Relaxed point defects in SiGa2S2 (P-3m1)

Each is one defect in a periodic cell, named by the atoms that it adds and removes. Nearby atoms may have rearranged, and its site needn't be the most stable one. Unless it was free, the lattice is the bulk crystal's, which may come from another functional.

One interstitial S atom (Ga72S73Si36, charge -2), loosely relaxed in r2SCAN+rVV10:
181
Lattice="10.9819 0 0 5.491 9.5106 0 0 0 36.9355" pbc="T T T"
Si 5.444 3.192 1.149
Si 3.617 0.023 1.166
Si 7.282 0.02 1.168
Si 10.935 0.023 1.174
Si 9.111 3.192 1.152
Si 12.767 3.198 1.17
Si 7.279 6.368 1.156
Si 10.939 6.365 1.165
Si 14.599 6.367 1.17
Si 3.616 2.141 2.024
Si 7.274 2.144 2.011
Si 10.935 2.142 2.032
Si 5.451 5.306 2.016
Si 9.105 5.306 2.016
Si 12.767 5.315 2.037
Si 7.277 8.481 2.032
Si 10.938 8.481 2.033
Si 14.597 8.479 2.05
Ga 3.613 2.161 4.414
Ga 7.276 2.173 4.397
Ga 10.929 2.161 4.422
Ga 5.454 5.326 4.4
Ga 9.106 5.328 4.401
Ga 12.765 5.341 4.431
Ga 7.273 8.497 4.421
Ga 10.94 8.5 4.426
Ga 14.598 8.503 4.45
S 1.786 1.1 5.431
S 5.455 1.112 5.418
S 9.09 1.119 5.429
S 3.626 4.274 5.421
S 7.282 4.273 5.427
S 10.933 4.274 5.431
S 5.454 7.418 5.427
S 9.108 7.429 5.425
S 12.766 7.445 5.463
S 16.087 9.33 8.196
S 12.802 3.345 8.31
S 9.291 9.38 8.269
S 5.544 3.23 8.54
S 9.163 3.158 8.606
S 14.594 6.322 8.626
S 7.301 6.373 8.598
S 7.231 0.032 8.659
S 10.935 6.295 8.729
Ga 5.437 7.533 9.529
Ga 9.208 0.978 9.557
Ga 5.367 1.109 9.594
Ga 2.758 1.565 9.571
Ga 11.04 4.103 9.626
Ga 3.637 4.197 9.565
Ga 7.348 4.257 9.602
Ga 12.784 7.417 9.621
Ga 9.09 7.499 9.601
S 1.092 0.705 10.675
Ga 5.47 1.039 12.043
Ga 9.199 1.044 12.028
Ga 3.644 4.178 12.017
Ga 7.313 4.2 12.023
Ga 5.51 7.411 11.998
Ga 11.021 4.12 12.08
Ga 9.122 7.448 12.058
Ga 12.825 7.38 12.051
Ga 1.753 0.999 12.738
S 9.17 5.281 13.008
S 7.315 2.104 13.078
S 5.481 5.256 13.054
S 12.823 5.256 13.108
S 10.984 8.442 13.112
S 14.654 8.438 13.103
S 3.699 2.126 13.241
S 10.827 2.175 13.422
S 7.309 8.259 13.368
S 5.535 1.034 16.243
S 3.698 4.211 16.24
S 7.368 4.203 16.216
S 9.198 7.372 16.249
S 12.853 7.371 16.248
S 1.868 1.027 16.271
S 9.175 1.024 16.259
S 11.028 4.222 16.262
S 5.521 7.371 16.251
Ga 5.539 3.153 17.249
Ga 9.194 3.148 17.255
Ga 1.877 3.153 17.268
Ga 3.699 6.314 17.275
Ga 7.363 6.308 17.251
Ga 11.026 6.325 17.283
Ga 5.517 9.476 17.273
Ga 9.208 9.478 17.27
Ga 12.844 9.476 17.277
Ga 1.867 3.165 19.695
Ga 5.534 3.157 19.681
Ga 9.191 3.162 19.684
Ga 3.695 6.338 19.703
Ga 7.361 6.333 19.682
Ga 11.027 6.337 19.71
Ga 5.527 9.491 19.7
Ga 9.193 9.498 19.698
Ga 12.846 9.496 19.705
S 3.701 2.103 20.73
S 7.365 2.102 20.733
S 11.02 2.096 20.731
S 5.533 5.269 20.725
S 9.189 5.272 20.735
S 7.364 8.439 20.741
S 12.854 5.269 20.752
S 11.018 8.443 20.759
S 14.68 8.445 20.753
S 3.662 4.222 23.849
S 7.322 4.224 23.847
S 1.834 1.051 23.85
S 5.491 1.052 23.85
S 9.15 1.054 23.851
S 10.982 4.222 23.851
S 5.493 7.39 23.853
S 9.15 7.393 23.851
S 12.814 7.394 23.854
Ga 3.662 2.112 24.886
Ga 7.317 2.114 24.885
Ga 10.982 2.109 24.883
Ga 5.491 5.276 24.887
Ga 9.149 5.28 24.885
Ga 12.813 5.279 24.885
Ga 7.321 8.45 24.886
Ga 10.979 8.451 24.885
Ga 14.643 8.452 24.885
Ga 3.672 2.101 27.317
Ga 7.331 2.103 27.317
Ga 10.988 2.106 27.315
Ga 5.503 5.269 27.318
Ga 9.161 5.27 27.316
Ga 12.82 5.27 27.316
Ga 7.331 8.441 27.317
Ga 10.99 8.441 27.317
Ga 14.65 8.444 27.317
S 1.839 3.159 28.347
S 3.668 6.328 28.345
S 10.989 6.328 28.348
S 5.498 9.502 28.343
S 9.16 9.5 28.349
S 12.818 9.501 28.348
S 5.5 3.159 28.352
S 9.157 3.161 28.352
S 7.33 6.327 28.351
S 3.625 2.063 31.468
S 7.288 2.063 31.465
S 10.947 2.066 31.464
S 5.457 5.235 31.467
S 9.117 5.236 31.46
S 12.778 5.234 31.455
S 7.288 8.406 31.471
S 10.949 8.408 31.46
S 14.606 8.403 31.461
Ga 1.795 1.009 32.512
Ga 5.459 1.005 32.508
Ga 9.12 1.003 32.506
Ga 3.624 4.177 32.505
Ga 7.293 4.175 32.505
Ga 10.95 4.179 32.502
Ga 5.454 7.347 32.508
Ga 9.124 7.345 32.505
Ga 12.777 7.342 32.503
Si 1.791 1.044 34.897
Si 5.454 1.039 34.891
Si 9.114 1.037 34.888
Si 3.618 4.215 34.888
Si 7.286 4.213 34.887
Si 10.946 4.213 34.886
Si 5.451 7.384 34.892
Si 9.117 7.383 34.888
Si 12.775 7.38 34.887
Si 5.449 3.16 35.744
Si 9.114 3.156 35.747
Si 12.772 3.162 35.761
Si 7.284 6.332 35.75
Si 10.943 6.328 35.756
Si 14.602 6.33 35.76
Si 9.112 9.499 35.758
Si 12.773 9.495 35.757
Si 16.432 9.499 35.763

One interstitial S atom (Ga72S73Si36, charge -4), loosely relaxed in r2SCAN+rVV10:
181
Lattice="10.9819 0 0 5.491 9.5106 0 0 0 36.9355" pbc="T T T"
Si 10.962 0.092 1.149
Si 5.471 3.262 1.15
Si 12.793 3.262 1.149
Si 14.623 6.432 1.149
Si 3.641 0.093 1.151
Si 7.301 0.093 1.15
Si 9.132 3.262 1.15
Si 7.301 6.433 1.15
Si 10.962 6.433 1.151
Si 3.639 2.213 2.019
Si 7.299 2.212 2.019
Si 10.96 2.212 2.017
Si 5.469 5.382 2.018
Si 9.129 5.383 2.018
Si 12.79 5.383 2.018
Si 7.299 8.553 2.019
Si 10.96 8.553 2.02
Si 14.621 8.552 2.017
Ga 3.621 2.335 4.399
Ga 7.29 2.334 4.399
Ga 10.95 2.336 4.396
Ga 5.453 5.507 4.397
Ga 9.119 5.503 4.397
Ga 12.777 5.502 4.397
Ga 7.285 8.672 4.398
Ga 10.947 8.669 4.4
Ga 14.609 8.668 4.397
S 1.794 1.272 5.447
S 5.456 1.275 5.439
S 9.123 1.27 5.44
S 3.627 4.445 5.447
S 7.285 4.448 5.441
S 10.949 4.445 5.447
S 5.457 7.615 5.449
S 9.116 7.614 5.445
S 12.78 7.612 5.445
S 3.518 0.247 8.533
S 10.843 0.241 8.53
S 7.18 0.255 8.504
S 5.337 3.414 8.527
S 8.991 3.399 8.485
S 12.679 3.406 8.541
S 7.179 6.581 8.53
S 10.838 6.58 8.52
S 14.504 6.575 8.543
Ga 10.815 4.452 9.532
Ga 12.667 7.658 9.544
Ga 1.684 1.295 9.582
Ga 5.353 1.304 9.565
Ga 9.007 1.303 9.56
Ga 3.516 4.469 9.602
Ga 7.176 4.46 9.552
Ga 5.349 7.643 9.576
Ga 9.009 7.643 9.562
Ga 10.803 4.441 11.946
Ga 1.699 1.275 12.013
Ga 5.357 1.278 11.998
Ga 9.014 1.274 11.998
Ga 3.515 4.457 12.035
Ga 7.187 4.451 11.983
Ga 5.354 7.61 12.008
Ga 9.016 7.617 11.995
Ga 12.669 7.643 11.965
S 12.609 5.529 12.943
S 3.526 2.332 13.032
S 7.186 2.342 13.021
S 10.838 2.341 13.019
S 5.367 5.503 13.033
S 9.005 5.505 13.019
S 7.185 8.667 13.028
S 10.843 8.677 13.021
S 14.501 8.674 13.034
S 3.089 4.784 15.545
S 1.614 0.887 16.208
S 6.115 0.736 16.251
S 7.437 4.164 16.297
S 10.876 4.247 16.297
S 5.576 7.259 16.343
S 9.241 7.434 16.285
S 9.294 0.979 16.438
S 12.915 7.396 16.548
S 3.958 2.402 16.624
Ga 1.893 3.215 17.047
Ga 3.805 0.194 17.208
Ga 3.722 6.079 17.209
Ga 7.457 6.298 17.316
Ga 5.993 2.748 17.419
Ga 9.223 3.111 17.403
Ga 11.011 6.339 17.355
Ga 5.559 9.354 17.397
Ga 13.107 9.389 17.6
Ga 1.908 3.117 19.54
Ga 3.784 6.11 19.67
Ga 9.286 9.428 19.653
Ga 5.752 2.97 19.815
Ga 9.243 3.049 19.848
Ga 7.472 6.238 19.756
Ga 11.075 6.272 19.785
Ga 5.604 9.35 19.803
Ga 13.001 9.391 19.982
S 3.766 2.059 20.681
S 11.129 1.995 20.769
S 5.649 5.125 20.766
S 12.908 5.163 20.772
S 7.479 8.344 20.807
S 9.269 5.184 20.867
S 14.821 8.189 20.867
S 11.08 8.368 20.867
S 7.512 1.973 21.052
S 1.885 0.892 23.882
S 5.538 0.903 23.892
S 9.215 0.887 23.904
S 3.716 4.068 23.882
S 7.372 4.072 23.901
S 11.029 4.069 23.889
S 5.552 7.234 23.897
S 9.205 7.237 23.891
S 12.86 7.239 23.895
Ga 3.705 1.958 24.914
Ga 7.374 1.954 24.913
Ga 11.044 1.956 24.915
Ga 5.539 5.124 24.922
Ga 9.201 5.129 24.92
Ga 12.864 5.122 24.911
Ga 7.379 8.296 24.918
Ga 11.028 8.3 24.916
Ga 14.698 8.285 24.922
Ga 3.718 1.934 27.342
Ga 7.376 1.929 27.342
Ga 11.041 1.932 27.342
Ga 5.546 5.105 27.347
Ga 9.209 5.107 27.344
Ga 12.871 5.108 27.339
Ga 7.377 8.276 27.343
Ga 11.044 8.274 27.343
Ga 14.698 8.27 27.349
S 1.887 2.997 28.374
S 5.546 2.993 28.378
S 9.206 2.992 28.371
S 3.715 6.159 28.386
S 7.376 6.163 28.378
S 11.04 6.162 28.379
S 5.544 9.332 28.38
S 9.209 9.332 28.374
S 12.869 9.332 28.382
S 7.327 1.914 31.45
S 10.983 1.916 31.442
S 9.158 5.086 31.444
S 12.81 5.087 31.447
S 7.324 8.257 31.447
S 10.984 8.254 31.448
S 14.644 8.257 31.445
S 3.662 1.914 31.452
S 5.495 5.087 31.454
Ga 1.829 0.857 32.499
Ga 5.497 0.854 32.499
Ga 9.16 0.856 32.499
Ga 3.661 4.028 32.5
Ga 7.332 4.027 32.5
Ga 10.985 4.024 32.5
Ga 5.494 7.202 32.5
Ga 9.155 7.196 32.5
Ga 12.818 7.198 32.5
Si 1.825 0.984 34.877
Si 5.485 0.984 34.877
Si 9.146 0.984 34.876
Si 3.655 4.154 34.877
Si 7.316 4.155 34.877
Si 10.976 4.155 34.877
Si 5.485 7.325 34.878
Si 9.146 7.325 34.878
Si 12.806 7.325 34.878
Si 1.822 3.104 35.744
Si 5.484 3.104 35.745
Si 9.144 3.104 35.745
Si 3.653 6.274 35.744
Si 7.314 6.275 35.745
Si 10.974 6.274 35.746
Si 5.483 9.445 35.744
Si 9.144 9.445 35.746
Si 12.805 9.445 35.745

One interstitial S atom (Ga72S73Si36, charge +1, atomic moments summing to 0.4 μB), loosely relaxed in r2SCAN+rVV10:
181
Lattice="10.9819 0 0 5.491 9.5106 0 0 0 36.9355" pbc="T T T"
Si 5.612 3.184 1.087
Si 9.093 3.175 1.072
Si 7.345 6.195 1.107
Si 9.276 9.464 1.104
Si 7.298 0.016 1.151
Si 12.813 3.36 1.208
Si 3.676 6.356 1.169
Si 10.942 6.392 1.162
Si 16.34 9.41 1.166
S 1.822 1.09 1.617
Si 7.323 8.283 1.99
Si 7.354 2.104 2.075
Si 3.796 2.223 2.051
Si 10.843 2.166 2.123
Si 9.188 5.24 2.063
Si 5.471 5.266 2.058
Si 12.781 5.433 2.124
Si 14.529 8.443 2.133
Si 11.04 8.464 2.139
Ga 3.696 2.16 4.439
Ga 7.314 8.42 4.388
Ga 7.324 2.124 4.477
Ga 10.933 2.144 4.499
Ga 5.478 5.285 4.457
Ga 9.153 5.282 4.464
Ga 12.798 5.334 4.519
Ga 10.984 8.479 4.533
Ga 14.607 8.474 4.527
S 1.839 1.052 5.36
S 5.494 1.088 5.508
S 9.131 1.07 5.539
S 3.651 4.246 5.493
S 7.315 4.239 5.474
S 10.978 4.248 5.518
S 5.489 7.404 5.456
S 9.138 7.398 5.468
S 12.796 7.423 5.574
S 3.652 0.011 8.586
S 7.314 0.016 8.602
S 10.977 0.01 8.585
S 5.484 3.183 8.592
S 9.142 3.183 8.599
S 12.807 3.18 8.594
S 7.312 6.353 8.59
S 10.975 6.353 8.601
S 14.637 6.353 8.598
Ga 1.821 1.065 9.635
Ga 5.477 1.071 9.638
Ga 9.149 1.068 9.64
Ga 3.656 4.24 9.639
Ga 7.309 4.246 9.64
Ga 10.973 4.239 9.639
Ga 5.486 7.413 9.639
Ga 9.139 7.413 9.637
Ga 12.805 7.415 9.642
Ga 1.842 1.049 12.07
Ga 5.498 1.045 12.071
Ga 9.157 1.049 12.072
Ga 3.665 4.22 12.072
Ga 7.33 4.222 12.072
Ga 10.988 4.223 12.071
Ga 5.5 7.386 12.073
Ga 9.158 7.389 12.071
Ga 12.817 7.389 12.074
S 3.67 2.108 13.099
S 7.326 2.109 13.097
S 10.988 2.108 13.094
S 5.497 5.274 13.101
S 9.158 5.279 13.102
S 12.816 5.279 13.101
S 7.327 8.449 13.099
S 10.986 8.448 13.101
S 14.65 8.448 13.097
S 1.832 1.052 16.219
S 5.496 1.051 16.218
S 9.155 1.053 16.216
S 3.664 4.223 16.218
S 7.324 4.221 16.218
S 10.986 4.221 16.219
S 5.494 7.392 16.22
S 9.155 7.393 16.226
S 12.815 7.393 16.22
Ga 1.837 3.163 17.254
Ga 5.495 3.162 17.253
Ga 9.157 3.162 17.254
Ga 3.666 6.332 17.254
Ga 7.324 6.33 17.256
Ga 10.989 6.33 17.256
Ga 5.494 9.504 17.254
Ga 9.157 9.507 17.255
Ga 12.819 9.504 17.254
Ga 3.654 0.005 19.685
Ga 7.317 0.005 19.683
Ga 10.977 0.007 19.685
Ga 5.483 3.181 19.682
Ga 9.149 3.179 19.684
Ga 12.808 3.182 19.685
Ga 10.976 6.349 19.686
Ga 14.636 6.346 19.685
Ga 7.317 6.351 19.686
S 3.657 2.116 20.715
S 7.316 2.119 20.712
S 10.98 2.119 20.716
S 5.489 5.29 20.718
S 9.148 5.288 20.719
S 12.807 5.29 20.721
S 7.316 8.46 20.722
S 10.979 8.46 20.719
S 14.639 8.457 20.718
S 1.823 1.062 23.846
S 5.487 1.064 23.838
S 9.146 1.062 23.839
S 3.658 4.231 23.841
S 7.315 4.231 23.836
S 10.974 4.238 23.836
S 5.485 7.403 23.847
S 9.148 7.401 23.841
S 12.802 7.403 23.838
Ga 3.656 2.121 24.871
Ga 7.315 2.122 24.869
Ga 10.972 2.128 24.867
Ga 5.487 5.288 24.871
Ga 9.141 5.288 24.869
Ga 12.806 5.291 24.866
Ga 7.317 8.461 24.871
Ga 10.975 8.466 24.869
Ga 14.63 8.462 24.868
Ga 3.665 2.095 27.305
Ga 7.332 2.099 27.304
Ga 10.989 2.097 27.301
Ga 5.502 5.268 27.304
Ga 9.162 5.268 27.302
Ga 12.816 5.266 27.298
Ga 7.327 8.444 27.304
Ga 10.99 8.439 27.302
Ga 14.653 8.446 27.3
S 1.835 3.158 28.344
S 5.496 3.156 28.345
S 9.161 3.158 28.346
S 3.665 6.329 28.335
S 7.331 6.33 28.346
S 10.99 6.328 28.345
S 9.159 9.496 28.348
S 12.82 9.497 28.343
S 5.497 9.5 28.351
S 7.333 2.082 31.414
S 5.485 5.274 31.443
S 9.178 5.278 31.428
S 10.997 8.43 31.445
S 3.65 2.097 31.494
S 11.001 2.099 31.498
S 12.826 5.27 31.459
S 14.653 8.429 31.452
S 7.326 8.47 31.497
Ga 5.509 1.033 32.447
Ga 7.337 4.204 32.396
Ga 9.153 1.028 32.46
Ga 3.67 4.215 32.489
Ga 10.997 4.225 32.481
Ga 5.501 7.377 32.478
Ga 9.164 7.38 32.459
Ga 12.825 7.377 32.474
Ga 1.836 1.052 32.564
Si 5.509 1.045 34.834
Si 7.341 4.205 34.778
Si 9.156 7.379 34.85
Si 9.149 1.024 34.853
Si 3.675 4.229 34.89
Si 10.998 4.24 34.88
Si 5.503 7.371 34.876
Si 12.82 7.388 34.874
Si 1.824 1.068 34.976
Si 5.528 3.163 35.688
Si 9.155 3.154 35.674
Si 7.336 6.29 35.702
Si 9.185 9.493 35.713
Si 12.807 9.503 35.739
Si 12.821 3.214 35.792
Si 3.664 6.344 35.758
Si 10.982 6.354 35.75
Si 16.446 9.477 35.76

One interstitial S atom (Ga72S73Si36, charge -1, atomic moments summing to 0.6 μB), relaxed in r2SCAN+rVV10:
181
Lattice="10.9819 0 0 5.491 9.5106 0 0 0 36.9355" pbc="T T T"
Si 5.448 3.177 1.147
Si 3.621 0.007 1.162
Si 7.284 0.006 1.165
Si 10.939 0.007 1.171
Si 9.114 3.178 1.154
Si 12.77 3.182 1.166
Si 7.282 6.351 1.153
Si 10.943 6.351 1.161
Si 14.602 6.353 1.168
Si 3.619 2.125 2.02
Si 7.278 2.128 2.011
Si 10.939 2.126 2.03
Si 5.453 5.291 2.011
Si 9.109 5.294 2.016
Si 12.77 5.298 2.033
Si 7.28 8.464 2.026
Si 10.941 8.465 2.03
Si 14.6 8.466 2.046
Ga 3.616 2.132 4.41
Ga 7.281 2.141 4.398
Ga 10.938 2.135 4.423
Ga 5.458 5.299 4.398
Ga 9.103 5.299 4.406
Ga 12.772 5.309 4.427
Ga 7.279 8.47 4.418
Ga 10.942 8.474 4.424
Ga 14.605 8.475 4.446
S 1.793 1.071 5.431
S 5.457 1.084 5.416
S 9.099 1.089 5.426
S 3.633 4.244 5.42
S 7.281 4.242 5.428
S 10.935 4.251 5.429
S 5.46 7.392 5.424
S 9.113 7.404 5.424
S 12.768 7.415 5.454
S 16.157 9.349 8.2
S 12.802 3.367 8.316
S 9.32 9.411 8.312
S 5.524 3.208 8.548
S 7.274 0.017 8.627
S 9.16 3.165 8.589
S 14.607 6.333 8.614
S 7.304 6.377 8.572
S 10.935 6.31 8.719
Ga 9.239 0.984 9.54
Ga 2.643 1.528 9.453
Ga 5.457 7.538 9.533
Ga 5.447 1.084 9.585
Ga 11.013 4.126 9.635
Ga 3.646 4.225 9.576
Ga 7.34 4.262 9.593
Ga 12.796 7.414 9.623
Ga 9.08 7.479 9.619
S 1.093 0.687 10.725
Ga 5.449 1.033 12.028
Ga 9.199 1.045 12.009
Ga 3.625 4.19 12.026
Ga 7.31 4.207 12.014
Ga 5.505 7.418 12.002
Ga 12.822 7.389 12.05
Ga 11.013 4.117 12.087
Ga 9.101 7.44 12.073
Ga 1.763 1.003 12.793
S 7.297 2.097 13.032
S 5.474 5.256 13.038
S 9.163 5.273 13.011
S 12.807 5.268 13.102
S 10.971 8.446 13.091
S 14.65 8.449 13.093
S 3.716 2.14 13.232
S 10.81 2.175 13.416
S 7.299 8.248 13.381
S 5.53 1.029 16.24
S 3.694 4.211 16.247
S 7.361 4.204 16.219
S 9.2 7.371 16.249
S 12.84 7.371 16.245
S 1.864 1.031 16.271
S 9.168 1.023 16.262
S 11.022 4.223 16.257
S 5.514 7.364 16.258
Ga 5.535 3.147 17.257
Ga 9.189 3.149 17.261
Ga 1.868 3.158 17.278
Ga 3.685 6.315 17.284
Ga 7.364 6.308 17.261
Ga 11.022 6.321 17.294
Ga 5.51 9.473 17.278
Ga 9.204 9.476 17.277
Ga 12.837 9.473 17.285
Ga 1.866 3.159 19.712
Ga 5.526 3.16 19.693
Ga 9.177 3.158 19.694
Ga 3.693 6.33 19.716
Ga 7.349 6.329 19.695
Ga 11.013 6.337 19.725
Ga 5.521 9.491 19.708
Ga 9.183 9.497 19.71
Ga 12.839 9.499 19.716
S 3.701 2.099 20.743
S 7.352 2.103 20.747
S 11.011 2.096 20.735
S 5.528 5.265 20.745
S 9.177 5.266 20.742
S 7.354 8.436 20.747
S 12.846 5.268 20.757
S 11.012 8.447 20.766
S 14.672 8.441 20.756
S 5.492 1.055 23.845
S 9.151 1.054 23.848
S 3.664 4.225 23.846
S 7.32 4.225 23.842
S 10.98 4.231 23.844
S 9.155 7.393 23.844
S 12.807 7.395 23.847
S 1.831 1.053 23.85
S 5.492 7.396 23.851
Ga 3.662 2.115 24.879
Ga 7.318 2.117 24.879
Ga 10.979 2.119 24.876
Ga 5.492 5.281 24.881
Ga 9.145 5.283 24.879
Ga 12.813 5.283 24.878
Ga 7.325 8.451 24.879
Ga 10.978 8.457 24.881
Ga 14.636 8.453 24.879
Ga 3.67 2.09 27.314
Ga 7.331 2.096 27.315
Ga 10.99 2.095 27.312
Ga 5.504 5.26 27.314
Ga 9.162 5.262 27.313
Ga 12.818 5.26 27.312
Ga 7.331 8.434 27.313
Ga 10.99 8.432 27.316
Ga 14.652 8.437 27.314
S 3.668 6.32 28.344
S 1.839 3.15 28.351
S 5.497 3.151 28.354
S 9.16 3.152 28.353
S 7.33 6.322 28.351
S 10.99 6.32 28.353
S 5.5 9.495 28.352
S 9.159 9.492 28.354
S 12.819 9.494 28.351
S 3.629 2.101 31.485
S 7.293 2.101 31.478
S 10.951 2.102 31.472
S 5.46 5.275 31.479
S 9.125 5.273 31.468
S 12.779 5.273 31.466
S 7.29 8.444 31.476
S 10.953 8.438 31.47
S 14.613 8.443 31.469
Ga 1.796 1.041 32.512
Ga 5.465 1.035 32.505
Ga 9.127 1.039 32.506
Ga 3.626 4.218 32.506
Ga 7.297 4.215 32.503
Ga 10.954 4.213 32.502
Ga 5.459 7.387 32.507
Ga 9.123 7.381 32.502
Ga 12.787 7.382 32.501
Si 5.458 1.048 34.889
Si 1.794 1.053 34.897
Si 9.118 1.051 34.89
Si 3.623 4.226 34.89
Si 7.287 4.223 34.886
Si 10.949 4.225 34.886
Si 5.455 7.395 34.892
Si 9.119 7.393 34.886
Si 12.779 7.393 34.886
Si 5.454 3.168 35.743
Si 9.117 3.169 35.747
Si 7.286 6.34 35.747
Si 12.774 3.171 35.757
Si 10.947 6.34 35.752
Si 14.605 6.341 35.757
Si 9.116 9.508 35.754
Si 12.778 9.506 35.755
Si 16.434 9.509 35.761

Ga in place of one Si atom (Ga73S72Si35, charge -1), relaxed in r2SCAN+rVV10:
180
Lattice="10.9819 0 0 5.491 9.5106 0 0 0 36.9355" pbc="T T T"
Si 3.66 0.004 1.177
Si 7.325 0.01 1.181
Si 10.986 0.012 1.16
Si 1.827 3.161 1.16
Si 5.49 3.166 1.186
Si 9.154 3.166 1.16
Si 10.978 6.329 1.18
Si 7.331 6.351 1.188
Si 14.629 6.351 1.193
Si 3.654 2.128 2.024
Si 7.326 2.133 2.026
Si 5.489 5.292 2.024
Si 9.142 5.267 2.023
Si 12.811 5.262 2.018
Si 7.306 8.464 2.021
Si 10.982 8.453 2.024
Si 14.66 8.47 2.018
Ga 10.978 2.118 2.082
Ga 3.635 2.126 4.417
Ga 7.33 2.116 4.419
Ga 5.48 5.293 4.411
Ga 9.161 5.284 4.416
Ga 12.793 5.276 4.41
Ga 7.305 8.483 4.414
Ga 10.988 8.462 4.412
Ga 14.645 8.483 4.409
Ga 10.977 2.124 4.453
S 5.48 1.066 5.435
S 7.314 4.236 5.447
S 9.146 7.41 5.43
S 12.821 7.396 5.436
S 1.856 1.047 5.506
S 9.123 1.046 5.505
S 3.657 4.239 5.46
S 10.98 4.263 5.506
S 5.484 7.401 5.454
S 3.658 0.009 8.587
S 7.313 0.01 8.59
S 10.977 0.009 8.586
S 5.487 3.179 8.585
S 9.144 3.18 8.59
S 12.809 3.18 8.594
S 7.317 6.35 8.586
S 14.638 6.35 8.592
S 10.976 6.354 8.593
Ga 1.825 1.064 9.613
Ga 5.483 1.068 9.616
Ga 9.145 1.066 9.613
Ga 3.659 4.238 9.616
Ga 7.313 4.24 9.615
Ga 10.973 4.241 9.612
Ga 5.488 7.41 9.614
Ga 9.143 7.411 9.616
Ga 12.806 7.412 9.616
Ga 1.843 1.046 12.047
Ga 5.499 1.044 12.049
Ga 9.158 1.045 12.045
Ga 3.668 4.22 12.049
Ga 7.331 4.222 12.048
Ga 10.99 4.222 12.045
Ga 5.502 7.381 12.049
Ga 12.82 7.386 12.049
Ga 9.158 7.386 12.05
S 3.67 2.108 13.089
S 7.328 2.108 13.087
S 10.988 2.106 13.082
S 5.498 5.273 13.095
S 9.16 5.276 13.094
S 12.817 5.276 13.092
S 7.326 8.447 13.09
S 10.988 8.444 13.09
S 14.652 8.446 13.087
S 1.833 1.053 16.219
S 5.495 1.051 16.219
S 9.156 1.052 16.215
S 3.664 4.222 16.216
S 7.325 4.221 16.218
S 10.986 4.221 16.218
S 5.494 7.392 16.219
S 9.155 7.392 16.227
S 12.816 7.392 16.221
Ga 5.496 3.163 17.25
Ga 1.837 3.163 17.251
Ga 9.157 3.161 17.251
Ga 3.666 6.33 17.251
Ga 7.324 6.33 17.253
Ga 10.99 6.33 17.253
Ga 5.495 9.503 17.251
Ga 9.156 9.506 17.253
Ga 12.82 9.504 17.251
Ga 3.655 0.005 19.683
Ga 7.317 0.004 19.681
Ga 10.977 0.007 19.683
Ga 5.484 3.18 19.681
Ga 9.149 3.18 19.681
Ga 12.807 3.181 19.683
Ga 7.318 6.35 19.684
Ga 10.977 6.348 19.684
Ga 14.636 6.347 19.683
S 3.657 2.117 20.715
S 7.318 2.118 20.711
S 10.979 2.118 20.716
S 5.488 5.29 20.716
S 9.149 5.288 20.719
S 12.808 5.289 20.72
S 7.318 8.458 20.721
S 10.979 8.459 20.719
S 14.639 8.458 20.718
S 5.486 1.066 23.845
S 9.147 1.064 23.843
S 3.656 4.233 23.846
S 7.315 4.232 23.843
S 10.975 4.238 23.84
S 12.802 7.404 23.845
S 1.821 1.066 23.85
S 5.483 7.405 23.854
S 9.148 7.403 23.85
Ga 3.655 2.123 24.886
Ga 7.316 2.122 24.885
Ga 10.97 2.129 24.884
Ga 5.485 5.289 24.887
Ga 9.142 5.289 24.885
Ga 12.805 5.292 24.884
Ga 7.315 8.465 24.886
Ga 10.976 8.468 24.887
Ga 14.628 8.466 24.885
Ga 3.667 2.099 27.319
Ga 7.331 2.101 27.319
Ga 10.988 2.1 27.318
Ga 5.499 5.272 27.319
Ga 9.161 5.27 27.318
Ga 12.816 5.272 27.316
Ga 7.326 8.445 27.318
Ga 10.99 8.442 27.32
Ga 14.651 8.446 27.318
S 1.835 3.161 28.344
S 5.496 3.16 28.343
S 9.159 3.161 28.347
S 3.664 6.331 28.341
S 7.329 6.332 28.343
S 10.988 6.33 28.349
S 9.157 9.499 28.347
S 12.819 9.501 28.348
S 5.496 9.502 28.351
S 3.669 2.105 31.48
S 7.327 2.104 31.477
S 10.988 2.107 31.479
S 5.501 5.276 31.456
S 9.161 5.278 31.475
S 12.818 5.279 31.474
S 7.332 8.445 31.479
S 10.987 8.445 31.479
S 14.645 8.445 31.478
Ga 1.839 1.044 32.521
Ga 5.5 1.044 32.521
Ga 9.16 1.044 32.52
Ga 3.676 4.224 32.51
Ga 7.327 4.219 32.511
Ga 10.992 4.219 32.521
Ga 5.499 7.378 32.512
Ga 9.162 7.384 32.523
Ga 12.818 7.385 32.522
Si 1.833 1.054 34.903
Si 5.497 1.054 34.907
Si 9.16 1.053 34.903
Si 3.669 4.227 34.895
Si 7.324 4.225 34.895
Si 10.988 4.217 34.904
Si 5.494 7.387 34.897
Si 9.157 7.392 34.909
Si 12.818 7.393 34.908
Si 3.663 -0.001 35.766
Si 7.328 0 35.768
Si 1.843 3.172 35.762
Si 5.495 3.171 35.77
Si 9.148 3.171 35.763
Si 3.663 6.339 35.777
Si 7.324 6.338 35.772
Si 10.986 6.333 35.768
Si 5.495 9.499 35.762
